Relaxed surfaces of CuSbTe (Pnma)

Miller indices refer to the conventional cell with roughly a = 13.0 Å, b = 4.3 Å, c = 6.2 Å. A slab's termination, or an adsorbate's site, needn't be the most stable one. Unless it was free, the lattice is the bulk crystal's, which may come from another functional.

A (100) slab (4 Cu, 4 Sb and 4 Te atoms), relaxed in r2SCAN:
12
Lattice="4.3285 0 0 0 6.1023 0 0 0 25.2885" pbc="T T F"
Te 1.082 2.148 7.099
Cu 3.246 3.265 7.673
Sb 3.246 5.292 9.16
Sb 1.082 1.037 9.674
Cu 1.082 2.605 11.693
Te 3.246 3.974 11.661
Te 1.082 0.923 13.627
Cu 3.246 5.656 13.596
Sb 3.246 4.089 15.614
Sb 1.082 2.24 16.128
Cu 1.082 0.214 17.616
Te 3.246 5.199 18.19

A (201) slab (24 Cu, 24 Sb and 24 Te atoms), relaxed in r2SCAN:
72
Lattice="8.657 0 0 0 17.775 0 0 0 27.0766" pbc="T T F"
Sb 2.53 11.07 7.384
Sb 8.33 11.1 7.37
Cu 7.639 13.492 7.847
Cu 3.207 13.468 7.851
Sb 3.275 3.363 8.129
Te 5.419 14.659 8.112
Sb 7.563 3.37 8.198
Te 1.098 14.846 8.259
Cu 5.424 17.164 8.511
Cu 1.09 17.296 8.684
Te 3.29 0.632 8.954
Te 7.55 0.63 8.991
Te 1.098 6.864 9.097
Te 5.415 6.908 9.135
Sb 1.12 4.182 9.893
Sb 5.388 4.22 9.916
Te 3.17 10.378 10.042
Te 7.67 10.389 10.016
Cu 3.24 7.773 10.131
Cu 7.602 7.783 10.093
Sb 5.421 13.778 10.812
Cu 5.422 11.223 10.94
Sb 1.087 13.775 10.888
Cu 1.086 11.222 11.244
Cu 3.258 0.249 11.5
Cu 7.578 0.261 11.539
Sb 3.257 15.474 11.779
Sb 7.58 15.48 11.792
Cu 1.146 3.732 12.411
Cu 5.363 3.736 12.427
Te 1.103 1.166 12.556
Te 5.405 1.17 12.569
Sb 7.591 7.46 12.621
Sb 3.247 7.439 12.66
Te 7.587 4.693 13.268
Te 3.25 4.716 13.5
Te 5.424 11.022 13.528
Te 1.087 11.045 13.759
Sb 1.083 8.277 14.407
Sb 5.427 8.299 14.367
Te 3.269 14.568 14.459
Te 7.571 14.572 14.472
Cu 3.311 12.001 14.601
Cu 7.528 12.006 14.617
Sb 1.094 0.258 15.236
Sb 5.416 0.263 15.249
Cu 1.096 15.476 15.489
Cu 5.415 15.489 15.528
Cu 7.588 4.516 15.784
Sb 7.587 1.962 16.14
Cu 3.251 4.514 16.088
Sb 3.252 1.96 16.216
Cu 1.072 7.955 16.935
Cu 5.434 7.965 16.897
Te 1.004 5.349 17.012
Te 5.504 5.36 16.985
Sb 3.285 11.518 17.112
Sb 7.554 11.555 17.135
Te 3.259 8.83 17.893
Te 7.576 8.874 17.931
Te 1.123 15.108 18.037
Te 5.384 15.106 18.074
Cu 7.584 16.217 18.343
Cu 3.25 16.349 18.517
Te 7.576 0.891 18.768
Sb 1.111 12.367 18.829
Te 3.254 1.078 18.916
Sb 5.399 12.375 18.899
Cu 1.035 2.246 19.181
Cu 5.466 2.269 19.177
Sb 6.144 4.668 19.644
Sb 0.344 4.638 19.657

A (301) slab (12 Cu, 12 Sb and 12 Te atoms), relaxed in r2SCAN:
36
Lattice="4.3285 0 0 0 22.4085 0 0 0 22.8209" pbc="T T F"
Sb 3.246 0.745 7.036
Te 1.082 4.43 7.255
Sb 1.082 11.451 7.326
Te 3.246 8.02 7.731
Cu 3.246 5.511 8.063
Cu 3.246 15.559 8.206
Cu 1.082 19.376 8.189
Sb 3.246 13.041 8.275
Te 1.082 16.854 8.341
Te 3.246 20.604 8.328
Cu 1.082 9.122 8.406
Sb 1.082 1.955 8.55
Sb 3.246 5.665 10.628
Te 1.082 9.413 10.942
Cu 3.246 20.841 10.892
Cu 1.082 2.005 11.085
Te 3.246 12.968 11.118
Sb 1.082 16.5 11.155
Cu 3.246 10.484 11.736
Sb 3.246 18.398 11.666
Te 1.082 21.93 11.703
Te 3.246 3.076 11.879
Cu 1.082 14.056 11.928
Sb 1.082 6.824 12.193
Sb 3.246 10.534 14.271
Cu 3.246 3.367 14.415
Te 1.082 14.294 14.493
Te 3.246 18.044 14.48
Sb 1.082 21.857 14.546
Cu 3.246 15.522 14.632
Cu 1.082 19.339 14.614
Cu 1.082 6.978 14.758
Te 1.082 4.469 15.09
Sb 3.246 1.038 15.495
Te 3.246 8.059 15.566
Sb 1.082 11.744 15.785

A (011) slab (12 Cu, 12 Sb and 12 Te atoms), relaxed in r2SCAN:
36
Lattice="7.4816 0 0 0 12.9228 0 0 0 22.4685" pbc="T T F"
Sb 0.141 6.724 7.071
Sb 3.882 12.66 7.071
Te 3.775 8.738 7.213
Te 0.035 10.646 7.213
Cu 7.385 2.189 7.832
Cu 3.645 4.272 7.832
Sb 1.255 0.094 8.049
Sb 4.996 6.367 8.049
Te 4.922 2.146 8.142
Te 1.181 4.315 8.142
Cu 1.385 8.67 8.178
Cu 5.126 10.714 8.178
Cu 4.78 2.31 10.707
Cu 1.039 4.152 10.707
Te 1.276 8.675 10.748
Te 5.017 10.709 10.748
Sb 5.11 6.743 10.907
Sb 1.369 12.641 10.907
Sb 6.081 0.281 11.562
Sb 2.34 6.18 11.562
Te 2.433 2.214 11.721
Te 6.174 4.247 11.721
Cu 6.412 8.771 11.762
Cu 2.671 10.613 11.762
Cu 2.324 2.209 14.291
Cu 6.065 4.252 14.291
Te 6.27 8.608 14.326
Te 2.529 10.777 14.326
Sb 2.455 6.555 14.42
Sb 6.196 12.829 14.42
Cu 3.806 8.651 14.637
Cu 0.065 10.733 14.637
Te 7.416 2.277 15.255
Te 3.675 4.185 15.255
Sb 3.568 0.263 15.397
Sb 7.309 6.199 15.397
